Relaxed structures from a DFT study of Al(CH3CH(CH2)CH3)2Cp adsorbed on Al/Ir-terminated IrAl(110)

They can include metastable forms and reference structures, such as a clean host or a free molecule. Learned potentials proposed many of the starting structures, and made any amorphous part.

A slab (Al57C13H23Ir56), relaxed in rev-vdW-DF2 with the first 56 atoms held:
149
Lattice="14.7277 0 0 -4.9092 12.1497 0 0 0 25" pbc="T T F"
Al 3.682 0 6
Al 11.046 0 6
Ir 1.227 0.868 6
Ir 8.591 0.868 6
Al 6.137 1.736 6
Al 13.5 1.736 6
Ir 3.682 2.603 6
Ir 11.046 2.603 6
Al 1.227 3.471 6
Al 8.591 3.471 6
Ir -1.227 4.339 6
Ir 6.137 4.339 6
Al 3.682 5.207 6
Al 11.046 5.207 6
Ir 1.227 6.075 6
Ir 8.591 6.075 6
Al -1.227 6.943 6
Al 6.137 6.943 6
Ir 3.682 7.811 6
Ir 11.046 7.811 6
Al 1.227 8.678 6
Al 8.591 8.678 6
Ir -1.227 9.546 6
Ir 6.137 9.546 6
Al -3.682 10.414 6
Al 3.682 10.414 6
Ir 1.227 11.282 6
Ir 8.591 11.282 6
Al 0 0 8.126
Al 7.364 0 8.126
Ir 4.909 0.868 8.126
Ir 12.273 0.868 8.126
Al 2.455 1.736 8.126
Al 9.819 1.736 8.126
Ir 0 2.603 8.126
Ir 7.364 2.603 8.126
Al 4.909 3.471 8.126
Al 12.273 3.471 8.126
Ir 2.455 4.339 8.126
Ir 9.819 4.339 8.126
Al 0 5.207 8.126
Al 7.364 5.207 8.126
Ir -2.455 6.075 8.126
Ir 4.909 6.075 8.126
Al 2.455 6.943 8.126
Al 9.819 6.943 8.126
Ir 0 7.811 8.126
Ir 7.364 7.811 8.126
Al -2.455 8.678 8.126
Al 4.909 8.678 8.126
Ir 2.455 9.546 8.126
Ir 9.819 9.546 8.126
Al 0 10.414 8.126
Al 7.364 10.414 8.126
Ir -2.455 11.282 8.126
Ir 4.909 11.282 8.126
Ir 1.22 0.87 10.205
Ir 8.572 0.907 10.213
Ir 3.702 2.578 10.235
Ir 11.041 2.61 10.196
Ir -1.221 4.325 10.202
Ir 6.149 4.319 10.241
Ir 1.232 6.061 10.187
Ir 8.6 6.074 10.196
Ir 3.689 7.801 10.194
Ir 11.048 7.808 10.193
Ir -1.235 9.55 10.191
Ir 6.147 9.544 10.187
Ir 1.207 11.305 10.208
Ir 8.588 11.287 10.193
Al 11.043 0.001 10.25
Al 6.129 1.742 10.298
Al 13.493 1.732 10.276
Al 1.224 3.462 10.254
Al 8.595 3.481 10.294
Al 3.698 5.206 10.277
Al 11.052 5.209 10.262
Al -1.225 6.939 10.263
Al 6.145 6.943 10.265
Al 1.223 8.672 10.254
Al 8.6 8.682 10.263
Al -3.69 10.409 10.262
Al 3.687 10.411 10.259
Al -1.236 12.14 10.288
Ir 12.254 0.849 12.272
Ir 0.001 2.611 12.296
Ir 2.444 4.346 12.302
Ir 9.847 4.362 12.287
Ir -2.449 6.068 12.271
Ir 4.931 6.103 12.299
Ir -0.014 7.808 12.267
Ir 7.386 7.833 12.27
Ir 2.449 9.515 12.256
Ir 9.82 9.544 12.276
Ir -2.493 11.26 12.28
Ir 4.934 11.301 12.261
Ir 4.951 0.844 12.405
Al 2.458 1.728 12.415
Ir 7.31 2.595 12.407
Al 7.392 5.24 12.43
Al 4.926 8.722 12.447
Al -0.027 10.371 12.438
Al 2.509 12.073 12.372
Al 9.831 1.753 12.451
Al 12.277 3.467 12.484
Al 0.011 5.23 12.493
Al 2.421 6.925 12.455
Al 9.838 6.963 12.527
Al -2.47 8.657 12.524
Al 7.375 10.412 12.537
Al 9.788 12.132 12.493
Al 4.849 3.532 12.663
C 6.031 0.683 14.385
C 7.167 1.662 14.401
H 0.191 2.71 14.363
H 4.774 6.447 14.355
C 4.798 1.427 14.512
C 6.589 2.99 14.484
C 5.085 2.892 14.733
Al 3.024 4.052 14.733
H 1.244 11.835 14.814
H 8.107 1.402 14.892
H 3.94 0.963 14.995
H 7.148 3.798 14.955
H 3.367 8.374 15.156
H 0.28 4.964 15.437
H 5.11 8.695 15.385
H 2.196 1.648 15.484
C 0.379 2.777 15.504
C 4.57 6.574 15.499
H 0.013 0.64 15.738
C 1.889 2.686 15.709
H 6.734 6.739 15.733
C 4.269 8.055 15.706
H 13.268 1.64 15.83
H 4.897 3.198 15.783
H -1.283 4.177 15.764
C 3.411 5.658 15.871
H 2.463 6.23 15.877
C -0.2 4.113 15.953
C -0.391 1.599 16.098
H 6.082 5.126 16.135
C 5.882 6.205 16.185
H 2.101 2.832 16.788
H 4.091 8.247 16.777
H 3.543 5.299 16.911
H -0.034 4.253 17.034
H -0.309 1.606 17.197
H 5.832 6.481 17.251

A slab (Al57C13H23Ir56), relaxed in rev-vdW-DF2 with the first 56 atoms held:
149
Lattice="14.7277 0 0 -4.9092 12.1497 0 0 0 25" pbc="T T F"
Al 3.682 0 6
Al 11.046 0 6
Ir 1.227 0.868 6
Ir 8.591 0.868 6
Al 6.137 1.736 6
Al 13.5 1.736 6
Ir 3.682 2.603 6
Ir 11.046 2.603 6
Al 1.227 3.471 6
Al 8.591 3.471 6
Ir -1.227 4.339 6
Ir 6.137 4.339 6
Al 3.682 5.207 6
Al 11.046 5.207 6
Ir 1.227 6.075 6
Ir 8.591 6.075 6
Al -1.227 6.943 6
Al 6.137 6.943 6
Ir 3.682 7.811 6
Ir 11.046 7.811 6
Al 1.227 8.678 6
Al 8.591 8.678 6
Ir -1.227 9.546 6
Ir 6.137 9.546 6
Al -3.682 10.414 6
Al 3.682 10.414 6
Ir 1.227 11.282 6
Ir 8.591 11.282 6
Al 0 0 8.126
Al 7.364 0 8.126
Ir 4.909 0.868 8.126
Ir 12.273 0.868 8.126
Al 2.455 1.736 8.126
Al 9.819 1.736 8.126
Ir 0 2.603 8.126
Ir 7.364 2.603 8.126
Al 4.909 3.471 8.126
Al 12.273 3.471 8.126
Ir 2.455 4.339 8.126
Ir 9.819 4.339 8.126
Al 0 5.207 8.126
Al 7.364 5.207 8.126
Ir -2.455 6.075 8.126
Ir 4.909 6.075 8.126
Al 2.455 6.943 8.126
Al 9.819 6.943 8.126
Ir 0 7.811 8.126
Ir 7.364 7.811 8.126
Al -2.455 8.678 8.126
Al 4.909 8.678 8.126
Ir 2.455 9.546 8.126
Ir 9.819 9.546 8.126
Al 0 10.414 8.126
Al 7.364 10.414 8.126
Ir -2.455 11.282 8.126
Ir 4.909 11.282 8.126
Ir 1.232 0.868 10.193
Ir 8.583 0.875 10.195
Ir 3.685 2.608 10.193
Ir 11.016 2.636 10.217
Ir 6.132 4.342 10.195
Ir -1.241 4.373 10.212
Ir 1.226 6.081 10.193
Ir 3.684 7.805 10.196
Ir 11.061 7.788 10.227
Ir -1.226 9.546 10.196
Ir 6.165 9.507 10.226
Al -3.667 10.426 10.229
Ir 1.225 11.282 10.192
Ir 8.599 11.269 10.194
Al 3.684 0.004 10.27
Al 6.131 1.732 10.261
Al 13.502 1.726 10.262
Al 1.228 3.469 10.256
Al 8.583 3.462 10.297
Al 3.671 5.201 10.26
Al 11.047 5.207 10.286
Ir 8.593 6.071 10.252
Al 6.142 6.945 10.285
Al -1.216 6.953 10.281
Al 1.229 8.682 10.254
Al 8.583 8.672 10.305
Al 3.68 10.416 10.266
Al 6.138 12.148 10.252
Ir 4.913 0.872 12.273
Ir 12.254 0.862 12.264
Ir 0.021 2.606 12.265
Ir 7.324 2.576 12.292
Ir 2.448 4.328 12.274
Ir 4.878 6.065 12.265
Ir 0.018 7.842 12.277
Ir 2.429 9.542 12.27
Ir 9.834 9.575 12.289
Ir -2.477 11.287 12.263
Ir 4.904 11.3 12.262
Al 12.327 3.404 12.377
Ir 9.863 4.374 12.422
Al 0.038 5.215 12.445
Al 7.331 5.158 12.374
Ir 12.27 6.06 12.395
Al 9.82 6.967 12.43
Al -2.449 8.705 12.448
Al 4.854 8.728 12.435
Al 14.708 0.021 12.524
Al 2.461 1.73 12.518
Al 9.788 1.717 12.461
Al 4.876 3.454 12.526
Al 2.433 6.94 12.491
Ir 7.267 7.822 12.524
Al -0.008 10.44 12.515
Al 7.354 10.445 12.471
Al 2.442 12.125 12.524
C 10.865 4.301 14.419
C 12.089 5.17 14.411
Al 9.052 8.509 14.373
C 9.708 5.168 14.479
C 11.65 6.55 14.463
H 4.901 6.701 14.482
C 7.026 7.081 14.625
H 7.355 6.03 14.654
C 10.15 6.615 14.698
H 10.886 3.327 14.913
H -1.72 4.825 14.891
H -2.44 7.304 14.931
H 5.233 9.23 14.925
H 8.814 4.808 14.989
H 9.972 11.3 15.245
C 5.616 7.085 15.258
H 7.654 7.529 15.439
H -3.061 9.536 15.538
C 5.152 8.463 15.714
H 9.981 6.856 15.771
H 4.104 8.441 16.048
C 8.912 9.596 16.034
H 7.897 10.039 16.006
H 5.814 5.071 16.083
C 9.952 10.718 16.19
C 5.57 6.09 16.421
C -3.373 10.15 16.4
H -2.624 10.949 16.514
H 5.772 8.81 16.559
H 4.568 6.064 16.877
H 8.934 8.951 16.935
H 8.584 12.131 17.135
H 6.29 6.375 17.207
H -3.339 9.517 17.304
C 9.576 11.688 17.313
H 0.488 0.359 17.393
H 9.543 11.168 18.285

A slab (Al57C13H23Ir56), relaxed in rev-vdW-DF2 with the first 56 atoms held:
149
Lattice="14.7277 0 0 -4.9092 12.1497 0 0 0 25" pbc="T T F"
Al 3.682 0 6
Al 11.046 0 6
Ir 1.227 0.868 6
Ir 8.591 0.868 6
Al 6.137 1.736 6
Al 13.5 1.736 6
Ir 3.682 2.603 6
Ir 11.046 2.603 6
Al 1.227 3.471 6
Al 8.591 3.471 6
Ir -1.227 4.339 6
Ir 6.137 4.339 6
Al 3.682 5.207 6
Al 11.046 5.207 6
Ir 1.227 6.075 6
Ir 8.591 6.075 6
Al -1.227 6.943 6
Al 6.137 6.943 6
Ir 3.682 7.811 6
Ir 11.046 7.811 6
Al 1.227 8.678 6
Al 8.591 8.678 6
Ir -1.227 9.546 6
Ir 6.137 9.546 6
Al -3.682 10.414 6
Al 3.682 10.414 6
Ir 1.227 11.282 6
Ir 8.591 11.282 6
Al 0 0 8.126
Al 7.364 0 8.126
Ir 4.909 0.868 8.126
Ir 12.273 0.868 8.126
Al 2.455 1.736 8.126
Al 9.819 1.736 8.126
Ir 0 2.603 8.126
Ir 7.364 2.603 8.126
Al 4.909 3.471 8.126
Al 12.273 3.471 8.126
Ir 2.455 4.339 8.126
Ir 9.819 4.339 8.126
Al 0 5.207 8.126
Al 7.364 5.207 8.126
Ir -2.455 6.075 8.126
Ir 4.909 6.075 8.126
Al 2.455 6.943 8.126
Al 9.819 6.943 8.126
Ir 0 7.811 8.126
Ir 7.364 7.811 8.126
Al -2.455 8.678 8.126
Al 4.909 8.678 8.126
Ir 2.455 9.546 8.126
Ir 9.819 9.546 8.126
Al 0 10.414 8.126
Al 7.364 10.414 8.126
Ir -2.455 11.282 8.126
Ir 4.909 11.282 8.126
Ir 1.22 0.872 10.192
Ir 8.601 0.866 10.185
Ir 3.661 2.627 10.209
Ir 11.043 2.607 10.191
Al 8.587 3.472 10.246
Ir -1.232 4.34 10.206
Ir 6.117 4.377 10.21
Ir 1.245 6.052 10.239
Ir 8.586 6.082 10.193
Ir 3.693 7.79 10.243
Ir 11.052 7.799 10.202
Ir -1.222 9.53 10.191
Ir 6.146 9.545 10.195
Ir 1.233 11.271 10.195
Ir 8.595 11.278 10.192
Al 11.056 0.003 10.26
Al 6.141 1.732 10.258
Al 13.494 1.73 10.261
Al 1.219 3.464 10.289
Al 3.673 5.214 10.3
Al 11.038 5.204 10.269
Al -1.229 6.934 10.263
Al 6.14 6.952 10.291
Al 1.239 8.674 10.284
Al 8.598 8.681 10.261
Al -3.679 10.411 10.264
Al 3.692 10.415 10.261
Al -1.231 12.143 10.255
Ir 4.903 0.838 12.257
Ir 12.275 0.862 12.275
Ir -0.038 2.583 12.281
Ir 7.39 2.624 12.258
Ir 9.799 4.319 12.263
Ir 12.262 6.072 12.285
Ir -0.013 7.819 12.325
Ir 7.391 7.834 12.284
Ir 9.825 9.54 12.272
Ir 2.482 9.579 12.296
Ir -2.469 11.28 12.269
Ir 4.934 11.306 12.265
Al 7.382 0.048 12.438
Al 2.429 1.697 12.44
Al 4.963 3.397 12.372
Ir 2.494 4.323 12.406
Al 0.002 5.205 12.424
Al 7.379 5.224 12.448
Ir 4.864 6.063 12.404
Al 4.939 8.709 12.426
Al 9.831 1.734 12.536
Al 12.239 3.445 12.487
Al 9.815 6.939 12.479
Al -2.445 8.699 12.498
Al -0.032 10.398 12.46
Al 7.384 10.433 12.527
Al 9.804 12.129 12.525
Al 2.391 7.011 12.685
H 2.421 9.961 14.316
C 3.562 4.16 14.387
C 4.718 5.116 14.397
C 2.345 4.933 14.514
H 12.141 6.115 14.513
C 4.171 6.455 14.485
C 2.668 6.391 14.724
H 3.664 3.163 14.823
Al 0.552 7.598 14.774
H 5.657 4.835 14.881
H 1.474 4.494 14.998
H 4.748 7.251 14.956
H 1.133 11.979 15.109
H 7.803 0.034 15.353
C 2.212 10.104 15.457
H 12.164 4.683 15.58
C 11.994 5.771 15.574
H -2.1 8.482 15.616
H -0.218 5.226 15.715
H 0.078 9.892 15.716
H 4.378 10.131 15.728
C 2.008 11.601 15.663
H 10.937 5.965 15.817
H 2.461 6.723 15.76
C 0.99 9.27 15.807
C -0.303 6.277 16.045
H 3.619 8.562 16.116
C 3.487 9.65 16.163
C -1.765 6.507 16.492
C -2.145 7.987 16.604
H 1.834 11.803 16.734
H 0.359 6.358 16.932
H 1.041 8.979 16.875
H -3.173 8.107 16.979
H 3.436 9.93 17.229
H -1.47 8.53 17.281
H -1.894 6.063 17.5

A slab (Al57C13H23Ir56), relaxed in rev-vdW-DF2 with the first 56 atoms held:
149
Lattice="14.7277 0 0 -4.9092 12.1497 0 0 0 25" pbc="T T F"
Al 3.682 0 6
Al 11.046 0 6
Ir 1.227 0.868 6
Ir 8.591 0.868 6
Al 6.137 1.736 6
Al 13.5 1.736 6
Ir 3.682 2.603 6
Ir 11.046 2.603 6
Al 1.227 3.471 6
Al 8.591 3.471 6
Ir -1.227 4.339 6
Ir 6.137 4.339 6
Al 3.682 5.207 6
Al 11.046 5.207 6
Ir 1.227 6.075 6
Ir 8.591 6.075 6
Al -1.227 6.943 6
Al 6.137 6.943 6
Ir 3.682 7.811 6
Ir 11.046 7.811 6
Al 1.227 8.678 6
Al 8.591 8.678 6
Ir -1.227 9.546 6
Ir 6.137 9.546 6
Al -3.682 10.414 6
Al 3.682 10.414 6
Ir 1.227 11.282 6
Ir 8.591 11.282 6
Al 0 0 8.126
Al 7.364 0 8.126
Ir 4.909 0.868 8.126
Ir 12.273 0.868 8.126
Al 2.455 1.736 8.126
Al 9.819 1.736 8.126
Ir 0 2.603 8.126
Ir 7.364 2.603 8.126
Al 4.909 3.471 8.126
Al 12.273 3.471 8.126
Ir 2.455 4.339 8.126
Ir 9.819 4.339 8.126
Al 0 5.207 8.126
Al 7.364 5.207 8.126
Ir -2.455 6.075 8.126
Ir 4.909 6.075 8.126
Al 2.455 6.943 8.126
Al 9.819 6.943 8.126
Ir 0 7.811 8.126
Ir 7.364 7.811 8.126
Al -2.455 8.678 8.126
Al 4.909 8.678 8.126
Ir 2.455 9.546 8.126
Ir 9.819 9.546 8.126
Al 0 10.414 8.126
Al 7.364 10.414 8.126
Ir -2.455 11.282 8.126
Ir 4.909 11.282 8.126
Ir 1.232 0.867 10.193
Ir 8.583 0.874 10.195
Ir 3.685 2.607 10.193
Ir 11.016 2.635 10.217
Ir 6.131 4.343 10.196
Ir -1.241 4.373 10.212
Ir 1.226 6.081 10.193
Ir 3.685 7.804 10.197
Ir 11.06 7.788 10.227
Ir -1.226 9.546 10.196
Ir 6.165 9.507 10.226
Al -3.668 10.425 10.231
Ir 1.225 11.282 10.192
Ir 8.599 11.268 10.195
Al 3.683 0.003 10.271
Al 6.131 1.732 10.261
Al 13.503 1.725 10.262
Al 1.227 3.468 10.255
Al 8.583 3.46 10.297
Al 3.67 5.201 10.262
Al 11.048 5.207 10.285
Ir 8.594 6.069 10.252
Al 6.143 6.945 10.282
Al -1.216 6.953 10.28
Al 1.229 8.682 10.254
Al 8.583 8.672 10.306
Al 3.68 10.416 10.266
Al 6.139 12.147 10.252
Ir 4.913 0.871 12.273
Ir 12.254 0.86 12.264
Ir 0.021 2.605 12.265
Ir 7.323 2.575 12.292
Ir 2.445 4.324 12.274
Ir 4.882 6.066 12.267
Ir 0.017 7.841 12.277
Ir 2.429 9.541 12.27
Ir 9.832 9.573 12.293
Ir -2.477 11.286 12.265
Ir 4.905 11.3 12.263
Al 12.328 3.402 12.376
Ir 9.867 4.371 12.422
Al 0.037 5.213 12.445
Al 7.337 5.154 12.372
Ir 12.271 6.061 12.394
Al 9.822 6.965 12.428
Al -2.451 8.705 12.449
Al 4.855 8.733 12.435
Al 14.707 0.019 12.526
Al 2.461 1.728 12.519
Al 9.788 1.716 12.461
Al 4.875 3.452 12.52
Al 2.432 6.939 12.485
Ir 7.263 7.816 12.52
Al -0.008 10.44 12.515
Al 7.353 10.443 12.475
Al 2.442 12.124 12.525
C 10.879 4.297 14.416
C 12.097 5.172 14.409
H 4.909 6.572 14.397
Al 9.048 8.501 14.373
C 9.716 5.156 14.48
C 11.649 6.55 14.461
H 7.409 6.01 14.641
C 7.02 7.04 14.605
C 10.149 6.605 14.698
H 10.906 3.321 14.908
H -1.709 4.833 14.888
H -2.445 7.308 14.929
H 5.138 9.096 14.932
H 8.828 4.787 14.993
C 5.599 6.959 15.205
H 9.913 11.294 15.334
H 7.603 7.528 15.428
H -3.097 9.54 15.534
C 5.064 8.299 15.692
H 9.979 6.847 15.771
H 5.855 4.924 15.957
H 4.008 8.225 15.992
H 7.858 9.98 16.032
C 8.878 9.546 16.056
C 5.562 5.919 16.327
C 9.907 10.671 16.252
C -3.41 10.108 16.427
H 5.645 8.641 16.565
H -2.67 10.909 16.576
H 4.552 5.837 16.756
H 8.899 8.877 16.94
H 6.253 6.202 17.14
H -3.365 9.434 17.3
H 8.531 12.02 17.276
C 9.531 11.583 17.423
H 0.433 0.259 17.534
H 9.516 11.016 18.369
